Relaxed structures: Pm-3m ScF3(110) on Pca21 ZrO2(110)

3 cells of ScF3(110) on 2 of ZrO2(110), with [1-11] along [1-10]; the film is strained by +4.7% and +3.0% in the plane and −3.3% along its normal. The learned potential PET-MAD placed the film on the substrate, for up to three pairs of terminations. DFT then relaxed up to 6 Å on each side of the interface, with the rest of the substrate held and the rest of the film rigid, and the same atoms of each slab alone.

The interface (63 F, 80 O, 21 Sc and 40 Zr atoms), relaxed in r2SCAN+rVV10:
204
Lattice="0 7.3101 0 -10.1708 0 0 0 0 50.4" pbc="T T F"
O -6.729 0.464 6.587
O -1.644 0.464 6.587
O -8.956 3.359 6.554
O -3.87 3.359 6.554
O -6.319 3.262 6.761
O -1.233 3.262 6.761
Zr -5.152 1.582 7.035
Zr -0.067 1.582 7.035
Zr -10.133 4.946 7.003
Zr -5.048 4.946 7.003
O -9.315 6.869 7.096
O -4.23 6.869 7.096
O -6.858 5.369 7.916
O -1.773 5.369 7.916
Zr -7.617 3.383 8.339
Zr -2.532 3.383 8.339
Zr -7.601 7.21 8.351
Zr -2.515 7.21 8.351
O -8.891 1.692 8.664
O -3.805 1.692 8.664
O -6.326 1.618 8.784
O -1.24 1.618 8.784
O -9.399 4.556 8.776
O -4.314 4.556 8.776
O -6.909 3.972 10.205
O -1.823 3.972 10.205
O -8.907 6.861 10.157
O -3.821 6.861 10.157
O -6.36 6.755 10.32
O -1.275 6.755 10.32
Zr -10.14 1.262 10.471
Zr -5.055 1.262 10.471
Zr -5.103 5.088 10.615
Zr -0.018 5.088 10.615
O -9.458 3.098 11.071
O -4.373 3.098 11.071
O -6.919 1.59 11.522
O -1.833 1.59 11.522
Zr -7.62 6.93 12.034
Zr -2.534 6.93 12.034
Zr -7.62 3.395 12.159
Zr -2.534 3.395 12.159
O -8.899 5.247 12.286
O -3.814 5.247 12.286
O -9.462 0.697 12.381
O -4.376 0.697 12.381
O -6.357 5.114 12.413
O -1.271 5.114 12.413
O -8.899 3.077 13.831
O -3.814 3.077 13.831
O -6.919 0.184 13.864
O -1.833 0.184 13.864
O -6.357 2.944 13.959
O -1.271 2.944 13.959
Zr -10.163 4.796 14.085
Zr -5.077 4.796 14.085
Zr -10.163 1.261 14.21
Zr -5.077 1.261 14.21
O -9.462 6.601 14.722
O -4.376 6.601 14.722
O -6.919 5.098 15.174
O -1.833 5.098 15.174
Zr -7.62 3.129 15.686
Zr -2.534 3.129 15.686
Zr -7.62 6.904 15.811
Zr -2.534 6.904 15.811
O -8.899 1.446 15.938
O -3.814 1.446 15.938
O -9.462 4.205 16.033
O -4.376 4.205 16.033
O -6.357 1.312 16.066
O -1.271 1.312 16.066
O -6.919 3.693 17.516
O -1.833 3.693 17.516
O -8.899 6.585 17.483
O -3.814 6.585 17.483
O -6.357 6.452 17.611
O -1.271 6.452 17.611
Zr -10.163 0.994 17.737
Zr -5.077 0.994 17.737
Zr -10.163 4.769 17.862
Zr -5.077 4.769 17.862
O -9.462 2.799 18.374
O -4.376 2.799 18.374
O -6.915 1.278 18.794
O -1.746 1.293 18.905
Zr -2.53 6.634 19.346
Zr -7.629 3.091 19.424
Zr -7.611 6.667 19.396
Zr -2.595 3.039 19.486
O -8.907 4.983 19.497
O -3.82 4.988 19.516
O -4.171 0.584 19.711
O -1.298 4.692 19.72
O -6.387 4.826 19.666
O -9.376 0.464 19.778
O -6.215 2.644 21.024
O -6.592 7.033 21.146
O -8.824 3.031 21.232
O -1.624 6.847 21.199
O -3.761 3.101 21.346
Zr -0.004 4.561 21.31
Zr -5.186 4.661 21.299
O -1.22 2.521 21.461
Zr -4.917 1.018 21.623
Zr -0.003 0.784 21.656
O -4.182 6.306 21.917
O -9.109 6.078 22.001
O -6.674 4.724 22.638
Zr -7.466 2.722 22.799
O -1.345 4.73 22.838
O -8.659 1.056 22.898
O -3.393 1.129 23.035
Zr -2.513 2.985 23.113
Zr -2.544 6.398 23.146
Zr -7.432 6.683 23.206
O -6.188 1.201 23.284
O -0.92 0.24 23.649
O -3.692 4.48 23.86
O -8.348 3.412 24.383
F -5.775 6.284 24.538
F -1.496 2.508 24.819
F -8.479 6.565 24.865
F -2.82 6.578 25.267
Sc -0.82 0.636 25.608
Sc -4.532 5.161 25.613
F -5.963 3.796 25.888
Sc -7.819 2.884 26.079
F -9.447 1.663 26.313
F -6.756 1.313 26.736
F -3.398 4.026 26.856
F -0.339 6.431 26.891
F -2.017 1.449 27.061
F -8.494 4.361 27.117
F -5.123 6.394 27.133
Sc -2.75 2.839 28.346
Sc -6.112 0.377 28.361
F -4.486 1.705 28.394
F -1.018 4.041 28.359
Sc -9.591 5.378 28.38
F -7.886 6.619 28.432
F -6.994 1.663 29.74
F -1.909 1.663 29.74
F -8.689 4.1 29.74
F -3.604 4.1 29.74
F -5.299 6.537 29.74
F -0.213 6.537 29.74
Sc -1.061 0.445 31.118
F -9.537 1.663 31.118
Sc -7.842 2.882 31.118
F -6.146 4.1 31.118
Sc -4.451 5.318 31.118
F -2.756 6.537 31.118
F -6.994 1.663 32.496
F -1.909 1.663 32.496
F -8.689 4.1 32.496
F -3.604 4.1 32.496
F -5.299 6.537 32.496
F -0.213 6.537 32.496
Sc -6.146 0.445 33.874
F -4.451 1.663 33.874
Sc -2.756 2.882 33.874
F -1.061 4.1 33.874
Sc -9.537 5.318 33.874
F -7.842 6.537 33.874
F -6.994 1.663 35.252
F -1.909 1.663 35.252
F -8.689 4.1 35.252
F -3.604 4.1 35.252
F -5.299 6.537 35.252
F -0.213 6.537 35.252
Sc -1.061 0.445 36.63
F -9.537 1.663 36.63
Sc -7.842 2.882 36.63
F -6.146 4.1 36.63
Sc -4.451 5.318 36.63
F -2.756 6.537 36.63
F -6.994 1.663 38.008
F -1.909 1.663 38.008
F -8.689 4.1 38.008
F -3.604 4.1 38.008
F -5.299 6.537 38.008
F -0.213 6.537 38.008
F -4.453 1.664 39.324
F -1.063 4.101 39.324
F -7.844 6.537 39.324
Sc -6.149 0.444 39.367
Sc -2.758 2.88 39.367
Sc -9.539 5.317 39.367
F -6.907 1.554 40.846
F -1.988 1.775 40.843
F -3.517 3.991 40.846
F -8.769 4.212 40.843
F -0.127 6.428 40.846
F -5.378 6.648 40.843
F -9.536 1.671 41.854
F -6.145 4.107 41.854
F -2.755 6.544 41.854
Sc -1.053 0.448 42.005
Sc -7.833 2.885 42.005
Sc -4.443 5.322 42.005
F -1.037 0.434 43.826
F -7.817 2.871 43.826
F -4.427 5.308 43.826

The strained slab of Pm-3m ScF3(110) alone (63 F and 21 Sc atoms), relaxed in r2SCAN+rVV10:
84
Lattice="0 7.3101 0 -10.1708 0 0 0 0 33.6" pbc="T T F"
F -1.059 0.461 6.855
F -7.851 2.913 6.856
F -4.444 5.322 6.855
Sc -1.063 0.464 8.665
Sc -7.844 2.902 8.666
Sc -4.452 5.336 8.665
F -9.538 1.681 8.85
F -2.76 6.558 8.849
F -6.149 4.119 8.851
F -6.91 1.569 9.828
F -1.998 1.796 9.826
F -3.52 4.007 9.83
F -8.78 4.23 9.828
F -0.132 6.442 9.829
F -5.39 6.668 9.826
Sc -6.15 0.462 11.306
Sc -2.76 2.899 11.307
Sc -9.54 5.336 11.307
F -4.455 1.68 11.35
F -1.065 4.117 11.352
F -7.845 6.554 11.35
F -6.998 1.68 12.666
F -1.913 1.68 12.666
F -8.693 4.117 12.666
F -3.608 4.117 12.666
F -5.303 6.553 12.666
F -0.217 6.553 12.666
Sc -1.065 0.462 14.044
F -9.541 1.68 14.044
Sc -7.845 2.898 14.044
F -6.15 4.117 14.044
Sc -4.455 5.335 14.044
F -2.76 6.553 14.044
F -6.998 1.68 15.422
F -1.913 1.68 15.422
F -8.693 4.117 15.422
F -3.608 4.117 15.422
F -5.303 6.553 15.422
F -0.217 6.553 15.422
Sc -6.15 0.462 16.8
F -4.455 1.68 16.8
Sc -2.76 2.898 16.8
F -1.065 4.117 16.8
Sc -9.541 5.335 16.8
F -7.845 6.553 16.8
F -6.998 1.68 18.178
F -1.913 1.68 18.178
F -8.693 4.117 18.178
F -3.608 4.117 18.178
F -5.303 6.553 18.178
F -0.217 6.553 18.178
Sc -1.065 0.462 19.556
F -9.541 1.68 19.556
Sc -7.845 2.898 19.556
F -6.15 4.117 19.556
Sc -4.455 5.335 19.556
F -2.76 6.553 19.556
F -6.998 1.68 20.934
F -1.913 1.68 20.934
F -8.693 4.117 20.934
F -3.608 4.117 20.934
F -5.303 6.553 20.934
F -0.217 6.553 20.934
Sc -6.152 0.46 22.294
F -4.457 1.68 22.251
Sc -2.762 2.897 22.294
F -1.067 4.117 22.251
Sc -9.543 5.334 22.294
F -7.847 6.554 22.251
F -6.911 1.571 23.773
F -1.992 1.792 23.77
F -3.521 4.007 23.773
F -8.773 4.228 23.77
F -0.131 6.444 23.773
F -5.382 6.665 23.77
F -9.539 1.687 24.781
F -6.149 4.124 24.781
F -2.759 6.561 24.781
Sc -1.057 0.465 24.931
Sc -7.837 2.902 24.931
Sc -4.447 5.338 24.931
F -1.041 0.451 26.753
F -7.821 2.888 26.753
F -4.431 5.324 26.753

The interface (63 F, 80 O, 21 Sc and 40 Zr atoms), relaxed in r2SCAN+rVV10:
204
Lattice="0 7.3101 0 -10.1708 0 0 0 0 51.2" pbc="T T F"
O -7.349 5.507 6.781
O -2.263 5.507 6.781
Zr -7.817 3.627 7.548
Zr -2.732 3.627 7.548
O -6.318 1.583 7.651
O -1.233 1.583 7.651
O -8.8 1.667 7.669
O -3.714 1.667 7.669
Zr -7.548 7.285 7.712
Zr -2.463 7.285 7.712
O -9.598 4.38 7.812
O -4.513 4.38 7.812
O -8.927 6.842 9.169
O -3.842 6.842 9.169
Zr -10.154 1.344 9.286
Zr -5.069 1.344 9.286
O -7.006 4.057 9.252
O -1.921 4.057 9.252
O -6.351 6.774 9.344
O -1.265 6.774 9.344
Zr -10.163 5.056 9.607
Zr -5.078 5.056 9.607
O -9.506 3.089 10.13
O -4.421 3.089 10.13
O -6.958 1.618 10.495
O -1.873 1.618 10.495
Zr -7.651 6.98 11.084
Zr -2.566 6.98 11.084
Zr -7.636 3.383 11.213
Zr -2.551 3.383 11.213
O -8.896 5.254 11.32
O -3.811 5.254 11.32
O -9.47 0.701 11.39
O -4.384 0.701 11.39
O -6.359 5.104 11.436
O -1.274 5.104 11.436
O -6.919 0.184 12.885
O -1.833 0.184 12.885
O -8.899 3.077 12.852
O -3.814 3.077 12.852
O -6.357 2.944 12.98
O -1.271 2.944 12.98
Zr -10.163 4.796 13.106
Zr -5.077 4.796 13.106
Zr -10.163 1.261 13.231
Zr -5.077 1.261 13.231
O -9.462 6.601 13.744
O -4.376 6.601 13.744
O -6.919 5.098 14.196
O -1.833 5.098 14.196
Zr -7.62 3.129 14.708
Zr -2.534 3.129 14.708
Zr -7.62 6.904 14.833
Zr -2.534 6.904 14.833
O -8.899 1.446 14.959
O -3.814 1.446 14.959
O -6.357 1.312 15.087
O -1.271 1.312 15.087
O -9.462 4.205 15.054
O -4.376 4.205 15.054
O -6.919 3.693 16.537
O -1.833 3.693 16.537
O -8.899 6.585 16.504
O -3.814 6.585 16.504
O -6.357 6.452 16.632
O -1.271 6.452 16.632
Zr -10.163 0.994 16.759
Zr -5.077 0.994 16.759
Zr -10.163 4.769 16.884
Zr -5.077 4.769 16.884
O -9.462 2.799 17.396
O -4.376 2.799 17.396
O -6.919 1.297 17.848
O -1.833 1.297 17.848
Zr -7.62 6.637 18.36
Zr -2.534 6.637 18.36
Zr -7.62 3.102 18.485
Zr -2.534 3.102 18.485
O -8.899 4.954 18.611
O -3.814 4.954 18.611
O -9.462 0.403 18.706
O -4.376 0.403 18.706
O -6.357 4.821 18.739
O -1.271 4.821 18.739
O -8.909 2.73 20.112
O -6.341 2.62 20.25
O -3.805 2.796 20.16
O -6.886 7.164 20.171
O -1.863 7.217 20.234
O -1.287 2.718 20.337
Zr -10.112 4.487 20.371
Zr -5.112 4.505 20.39
Zr -5.098 0.948 20.515
Zr -0.01 0.964 20.536
O -9.48 6.328 20.984
O -4.33 6.268 21.104
O -7.005 4.768 21.351
O -1.598 4.907 21.832
Zr -7.628 2.83 22.016
Zr -2.577 2.834 22.076
Zr -7.673 6.525 22.169
O -6.384 0.97 22.339
O -8.913 1.143 22.3
O -3.831 1.125 22.312
O -4.461 3.804 22.322
O -9.444 3.905 22.255
Zr -2.541 6.685 22.258
O -1.264 1.085 22.496
O -6.289 5.993 23.642
O -9.093 6.257 23.732
O -7.053 3.439 23.776
Zr -0.398 4.593 23.789
Zr -5.155 0.405 23.869
O -2.145 3.517 23.874
O -3.76 6.166 23.91
Zr -10.033 0.698 24.087
Zr -5.265 4.217 24.082
O -1.393 6.546 24.301
O -9.747 2.845 24.583
O -5.006 2.196 24.862
F -7.051 0.661 24.984
F -4.483 4.721 25.901
Sc -2.773 5.997 25.943
F -0.641 4.751 25.957
F -9.663 0.906 26.096
F -4.48 7.291 26.067
Sc -9.36 3.229 26.448
Sc -6.016 1.436 26.495
F -7.519 2.623 26.965
F -1.907 0.037 27.262
F -8.562 4.903 27.424
F -4.699 2.351 27.584
F -6.751 7.234 27.609
F -0.508 2.665 27.735
F -2.949 4.858 27.686
F -5.937 4.79 28.825
Sc -0.97 1.096 28.879
Sc -4.153 3.659 28.916
Sc -7.68 6.007 28.879
F -9.399 7.266 28.873
F -2.614 2.294 29.15
F -5.12 2.373 30.276
F -0.035 2.373 30.276
F -8.511 4.81 30.276
F -3.425 4.81 30.276
F -6.815 7.247 30.276
F -1.73 7.247 30.276
Sc -5.968 1.155 31.654
F -7.663 2.373 31.654
Sc -9.358 3.592 31.654
F -0.882 4.81 31.654
Sc -2.578 6.029 31.654
F -4.273 7.247 31.654
F -5.12 2.373 33.032
F -0.035 2.373 33.032
F -8.511 4.81 33.032
F -3.425 4.81 33.032
F -6.815 7.247 33.032
F -1.73 7.247 33.032
Sc -0.882 1.155 34.41
F -2.578 2.373 34.41
Sc -4.273 3.592 34.41
F -5.968 4.81 34.41
Sc -7.663 6.029 34.41
F -9.358 7.247 34.41
F -5.12 2.373 35.788
F -0.035 2.373 35.788
F -8.511 4.81 35.788
F -3.425 4.81 35.788
F -6.815 7.247 35.788
F -1.73 7.247 35.788
Sc -5.968 1.155 37.166
F -7.663 2.373 37.166
Sc -9.358 3.592 37.166
F -0.882 4.81 37.166
Sc -2.578 6.029 37.166
F -4.273 7.247 37.166
F -5.12 2.373 38.544
F -0.035 2.373 38.544
F -8.511 4.81 38.544
F -3.425 4.81 38.544
F -6.815 7.247 38.544
F -1.73 7.247 38.544
Sc -0.885 1.156 39.903
F -2.579 2.373 39.86
Sc -4.275 3.593 39.903
F -5.97 4.81 39.86
Sc -7.665 6.03 39.903
F -9.36 7.246 39.86
F -1.643 0.046 41.383
F -0.114 2.262 41.38
F -5.033 2.483 41.383
F -3.505 4.699 41.38
F -8.424 4.919 41.383
F -6.895 7.135 41.38
F -7.662 2.366 42.391
F -0.881 4.803 42.391
F -4.271 7.239 42.391
Sc -5.96 1.152 42.541
Sc -9.35 3.588 42.541
Sc -2.569 6.025 42.541
F -5.944 1.166 44.363
F -9.334 3.602 44.363
F -2.553 6.039 44.363
